Relaxed structures: amorphous Co56Zr17B15Fe12

A learned potential made each cell by melting and quenching, and DFT then relaxed it at 0 K.

A cell of the glass, with its volume free (B15Co55Fe12Zr17), relaxed in r2SCAN:
99
Lattice="10.594 0 0 0 10.594 0 0 0 10.594" pbc="T T T"
Zr 5.891 5.136 0.107
Co 8.157 7.193 0.276
B 6.244 7.701 0.397
Co 9.366 1.362 0.62
Co 10.404 5.76 0.647
Co 4.771 2.5 0.749
Fe 6.734 1.001 0.812
Co 0.244 3.387 0.916
Co 8.518 3.608 0.945
Co 10.552 8.201 0.888
B 8.352 5.557 1.318
Co 4.405 6.828 1.441
Zr 8.476 9.59 1.42
B 6.633 3.098 1.509
Zr 2.515 4.528 1.481
Zr 0.904 0.66 1.639
Co 5.506 9.129 1.664
B 5.063 0.597 1.874
Zr 2.685 8.698 2.269
Co 3.201 1.87 2.406
Co 4.996 4.516 2.363
Fe 6.681 6.783 2.351
B 9.854 2.545 2.472
Co 0.956 6.712 2.504
Co 9.085 6.987 2.625
Co 8.072 1.814 2.723
Fe 9.861 4.739 2.794
Co 7.375 4.501 2.929
Co 1.121 2.936 3.171
Fe 0.065 8.852 3.168
Co 6.62 10.418 3.284
Co 3.29 6.25 3.375
Co 4.102 10.491 3.365
Zr 5.551 2.283 3.644
Fe 4.833 8.179 3.933
Co 8.894 10.092 4.017
Co 1.904 0.487 4.075
Co 10.277 1.209 4.106
Co 7.197 8.2 4.108
Co 3.301 3.773 4.156
Co 1.07 5.097 4.239
Co 9.328 3.344 4.654
Zr 5.338 5.42 4.694
Fe 8.067 5.912 4.823
Co 10.197 6.992 4.803
Fe 1.875 7.58 4.785
Fe 7.686 1.347 5.109
B 2.747 5.481 5.167
Co 3.292 9.433 5.346
Fe 0.544 9.577 5.312
Co 5.527 10.364 5.309
Co 3.687 1.35 5.366
Co 6.989 3.648 5.364
B 7.465 9.88 5.433
B 10.042 5.03 5.613
Zr 1.457 2.873 5.745
B 4.529 3.23 5.812
Co 3.767 6.988 6.03
Co 8.827 8.555 5.971
B 8.496 4.379 6.429
Co 5.787 1.836 6.515
Zr 6.096 7.995 6.639
Co 1.874 0.317 6.684
Co 3.473 4.604 6.711
Zr 9.643 0.787 6.797
Co 9.022 6.343 6.973
Zr 1.184 5.95 7.183
Co 4.3 0.055 7.345
Co 10.167 3.798 7.299
Co 0.233 8.478 7.314
Fe 6.935 10.556 7.39
Co 7.85 2.554 7.506
Zr 6.013 4.478 7.643
Co 3.688 2.407 7.776
B 2.091 3.771 7.918
Zr 2.834 8.621 7.959
Co 1.113 2.075 8.248
Co 4.27 6.411 8.242
B 2.651 0.762 8.438
Zr 8.637 8.55 8.647
B 5.246 9.511 8.611
Co 5.682 1.265 8.957
Co 6.559 6.97 8.969
Co 9.523 2.554 9.21
Zr 8.783 5.137 9.232
Co 8.159 0.636 9.333
Fe 3.423 4.509 9.257
B 4.851 3.059 9.41
Co 0.285 7.188 9.364
Zr 0.489 10.336 9.359
Co 0.932 4.374 9.492
Co 7.065 2.861 9.894
Co 4.522 7.984 9.983
Co 6.59 9.445 9.983
Fe 2.623 2.317 10.106
Co 2.507 6.475 10.148
B 0.56 2.053 10.182
Zr 3.864 10.556 10.425
Co 1.978 8.716 10.52

A cell of the glass, with its volume free (B15Co57Fe12Zr17), relaxed in r2SCAN:
101
Lattice="10.6805 0 0 0 10.6805 0 0 0 10.6805" pbc="T T T"
Co 0.463 6.988 0.013
Zr 5.317 6.269 0.2
B 3.451 8.407 0.203
Co 7.682 5.038 0.253
Co 5.158 9.599 0.282
Co 1.255 9.329 0.432
B 5.061 0.899 0.796
Co 3.294 4.584 0.812
Zr 8.834 2.364 0.903
Co 9.739 10.116 0.939
Zr 0.889 3.808 1.402
B 10.504 8.213 1.451
Zr 7.168 10.302 1.656
Fe 1.002 0.972 1.768
Fe 3.349 2.106 1.848
B 4.877 3.833 1.827
Co 3.016 9.673 1.824
Co 6.059 2.172 1.871
Zr 2.295 6.919 1.915
Zr 9.431 5.99 1.969
Co 6.921 4.294 2.118
Fe 4.926 8.207 2.134
Co 7.013 7.082 2.373
Co 4.863 0.215 2.726
Co 8.964 8.533 2.757
Co 0.613 9.56 2.814
Co 4.988 5.611 2.878
Co 9.275 0.32 3.088
B 9.145 3.924 3.051
Co 3.067 4.386 3.203
Co 7.885 2.447 3.407
Fe 10.334 2.356 3.57
Fe 0.305 7.357 3.578
Fe 2.74 0.393 3.667
Co 1.908 2.506 3.844
B 3.996 9.328 3.805
Co 0.215 4.772 3.868
Co 6.026 9.117 3.989
Co 6.734 0.69 4.244
B 5.9 7.024 4.154
Co 3.94 7.38 4.229
B 7.993 9.788 4.189
Zr 4.946 2.731 4.292
Zr 7.344 5.077 4.424
Co 0.575 0.487 4.608
Co 2.052 6.037 4.633
Co 7.788 7.748 4.662
Co 9.844 9.347 4.983
Zr 1.955 8.844 5.11
Co 4.611 0.053 5.32
Co 8.885 1.065 5.295
Co 9.195 3.601 5.335
B 7.348 2.623 5.355
Co 4.779 5.369 5.545
Fe 2.639 3.889 5.597
Zr 9.91 6.745 5.791
Co 2.691 1.25 5.922
Co 0.447 2.231 6.134
Co 0.496 4.539 6.284
Zr 5.053 8.192 6.295
Co 6.29 1.407 6.517
Co 7.058 6.576 6.555
B 1.108 0.097 6.672
Zr 7.797 9.885 6.822
Fe 6.617 4.034 6.949
Co 0.235 8.891 7.079
Fe 8.482 2.303 7.238
Zr 2.482 6.267 7.31
Co 9.043 4.867 7.438
Co 2.853 9.843 7.435
Co 10.036 0.549 7.707
Zr 4.229 2.721 7.691
Co 5.066 10.517 7.703
Co 2.005 3.721 7.944
Co 5.002 5.888 8.007
Co 8.519 7.765 8.018
Co 1.666 1.435 8.132
B 0.295 4.906 8.209
Co 10.595 6.837 8.419
B 6.342 7.406 8.458
B 1.067 10.23 8.457
Co 10.502 2.992 8.78
Co 7.379 5.748 8.793
Fe 4.331 8.3 8.906
Fe 1.894 8.363 9.07
Co 6.49 9.281 9.141
B 9.029 1.624 9.195
Co 8.071 3.484 9.199
Co 5.816 4.102 9.377
B 3.561 4.595 9.372
Co 10.328 9.066 9.372
Zr 6.514 1.339 9.469
Co 8.515 10.419 9.647
Co 1.458 4.961 9.842
Co 3.049 6.562 9.939
Zr 3.171 0.213 10.001
Fe 0.245 0.855 10.042
Co 9.763 5.076 9.968
Co 2.176 2.636 10.164
Co 4.541 2.758 10.598
Zr 8.26 7.764 10.554

A cell of the glass, with its volume free (B15Co55Fe12Zr17), relaxed in r2SCAN:
99
Lattice="10.6067 0 0 0 10.6067 0 0 0 10.6067" pbc="T T T"
Co 7.306 6.796 0.045
Co 6.303 4.036 0.25
Co 6.682 1.811 0.288
Co 2.74 5.467 0.391
Fe 3.67 9.626 0.514
Zr 1.066 1.291 0.582
Co 0.707 4.287 0.647
Co 8.591 4.734 0.647
B 10.103 5.963 0.57
Co 7.935 9.067 0.977
Co 3.722 1.162 1.342
Co 10.435 9.488 1.277
Co 8.892 0.665 1.412
Co 2.912 7.588 1.404
Fe 0.582 7.285 1.512
B 1.846 9.391 1.602
Co 9.872 2.795 1.908
Fe 8.742 7.045 1.863
Zr 6.231 0.069 2.124
Co 5.252 2.761 2.067
Co 2.575 3.168 2.15
Co 4.296 4.972 2.085
Co 6.802 5.405 2.119
Co 7.593 2.97 2.23
Zr 5.289 7.594 2.387
Co 9.806 5.015 2.715
Co 3.467 9.711 2.912
Zr 1.904 5.733 3.169
Co 9.438 9.417 3.32
Co 1.405 8.522 3.365
Zr 0.94 0.5 3.457
Co 7.48 8.112 3.512
Co 9.02 1.296 3.642
Fe 0.675 3.171 3.619
Fe 10.17 7.122 3.82
B 4.181 5.909 3.985
Fe 8.033 5.861 4.129
Zr 3.985 1.33 4.164
Co 6.679 1.76 4.275
Zr 5.682 4.134 4.277
Co 3.483 7.717 4.315
Co 8.642 3.423 4.535
Co 2.941 3.757 4.471
Co 7.633 10.206 4.573
Co 5.321 9.714 4.864
B 0.139 8.836 4.969
B 10.238 2.105 5.155
Co 1.332 7.141 5.48
Fe 8.724 8.058 5.485
Zr 5.866 7.121 5.571
Co 1.642 2.025 5.699
Zr 10.461 4.946 5.654
Fe 10.118 0.021 5.78
B 7.55 4.637 5.755
Zr 2.415 9.522 5.783
Co 3.397 5.577 5.865
Co 8.377 1.553 6.12
B 6.723 2.981 6.284
Co 6.044 1.02 6.451
Co 3.827 0.559 6.845
Fe 7.695 9.907 6.792
Zr 4.164 3.044 6.949
Fe 8.165 6.155 6.933
Co 5.989 4.834 7.015
Co 3.629 7.616 7.109
Co 10.337 2.53 7.19
Co 8.353 3.674 7.304
Co 1.754 3.962 7.272
B 7.518 7.984 7.375
Co 5.508 9.101 7.374
Co 1.633 6.347 7.596
B 9.476 0.251 7.711
Zr 10.172 8.37 7.726
Zr 1.294 0.618 8.13
B 2.003 8.285 8.274
Fe 3.705 5.495 8.389
Co 5.92 6.93 8.436
Co 7.812 0.949 8.476
Co 6.379 2.857 8.515
Co 3.417 9.672 8.572
Zr 10.004 5.231 8.804
B 8.195 7.077 8.764
B 5.42 4.59 8.972
Co 7.403 5.077 9.043
Co 7.573 9.035 9.116
Zr 5.396 0.474 9.219
Co 0.908 2.988 9.193
B 1.858 4.788 9.216
Co 3.518 7.551 9.6
Co 9.615 10.266 9.742
B 2.99 0.577 9.924
Co 1.218 6.818 9.852
Zr 8.973 2.531 9.968
Co 1.386 9.197 10.108
Zr 3.647 3.138 10.15
Co 9.554 7.78 10.238
Fe 5.634 8.531 10.316
B 7.666 0.123 10.383
Co 5.036 6.006 10.601

A cell of the glass, with its volume free (B15Co57Fe12Zr17), relaxed in r2SCAN:
101
Lattice="10.6623 0 0 0 10.6623 0 0 0 10.6623" pbc="T T T"
Co 0.157 4.98 0.032
Fe 7.878 0.261 0.141
Co 4.341 2.374 0.519
Co 9.578 7.176 0.539
Fe 0.178 0.693 0.574
B 8.143 8.677 0.571
Co 3.058 8.832 0.683
Zr 5.653 8.307 0.847
B 7.442 6.421 0.877
Co 1.217 2.889 0.97
B 1.887 5.079 1.308
Zr 6.636 3.141 1.497
Fe 2.762 0.893 1.55
Co 3.719 6.227 1.629
Co 1.055 7.124 1.624
Fe 5.995 0.508 1.662
Co 9.81 9.291 1.705
Co 8.8 5.164 1.877
Co 1.457 9.709 1.925
B 7.693 9.711 1.878
Co 3.668 3.947 2.045
B 0.273 4.982 2.079
Co 8.585 1.045 2.202
Co 9.915 3.013 2.168
Co 6.132 5.606 2.182
Co 7.861 7.67 2.402
Co 4.168 9.832 2.504
Co 0.258 0.836 3.026
Co 4.538 1.865 2.989
Co 1.917 2.616 3.145
Co 1.854 5.351 3.307
Co 6.437 9.475 3.375
Co 8.002 3.536 3.505
Co 5.406 7.407 3.455
Zr 2.774 7.832 3.58
Zr 10.073 6.891 3.666
Co 6.892 1.369 3.95
Fe 4.156 5.421 3.914
Co 0.612 9.129 3.949
B 5.174 0.183 3.964
Fe 5.716 3.684 4.031
Co 7.534 5.781 4.106
B 3.605 3.214 4.172
Zr 8.82 9.782 4.182
Zr 2.673 0.383 4.346
B 7.214 7.822 4.382
Co 9.26 1.752 4.466
Zr 10.562 4.019 4.466
B 0.663 1.749 4.913
Co 4.545 9.174 5.023
Co 2.143 3.113 5.504
Co 0 0.021 5.769
Co 6.805 9.396 5.782
Co 8.416 7.184 5.942
Co 2.058 9.152 5.944
Zr 5.241 1.51 6.041
Fe 4.266 4.152 6.006
Zr 1.888 5.972 6.022
Zr 7.621 3.808 6.138
Zr 5.62 6.486 6.06
Co 10.645 8.109 6.061
Co 8.07 0.767 6.247
Co 9.896 5.438 6.408
Fe 9.97 2.362 6.668
B 3.714 8.007 6.654
B 5.284 8.767 6.939
B 0.795 3.818 6.98
Co 8.887 9.359 7.086
Zr 1.799 1.224 7.184
Co 3.835 10.036 7.336
Co 7.088 7.965 7.672
Co 2.918 3.575 7.863
Co 5.557 3.708 7.9
Co 2.061 7.848 7.889
Co 7.643 2.027 8.047
Co 7.534 5.675 8.002
Co 3.688 5.836 7.981
Co 0.497 9.541 7.988
Co 9.516 4.1 8.299
Fe 9.586 0.672 8.378
Co 4.264 1.378 8.465
Fe 1.19 5.086 8.497
Zr 9.999 7.052 8.507
Zr 6.467 10.287 8.569
Co 4.626 8.007 8.746
B 7.326 3.839 8.95
Co 0.65 2.73 9.094
B 0.837 0.415 9.321
B 4.249 3.218 9.339
Co 2.589 9.911 9.297
Co 9.016 9.256 9.506
Co 6.141 2.125 9.789
Co 7.373 7.433 9.777
Fe 2.514 1.641 9.88
Zr 5.453 5.392 10.028
Zr 2.392 6.789 10.118
Fe 8.4 5.248 10.161
Co 2.731 4.185 10.304
Zr 9.074 2.665 10.415
Co 0.644 8.959 10.369
Co 4.49 10.613 10.532
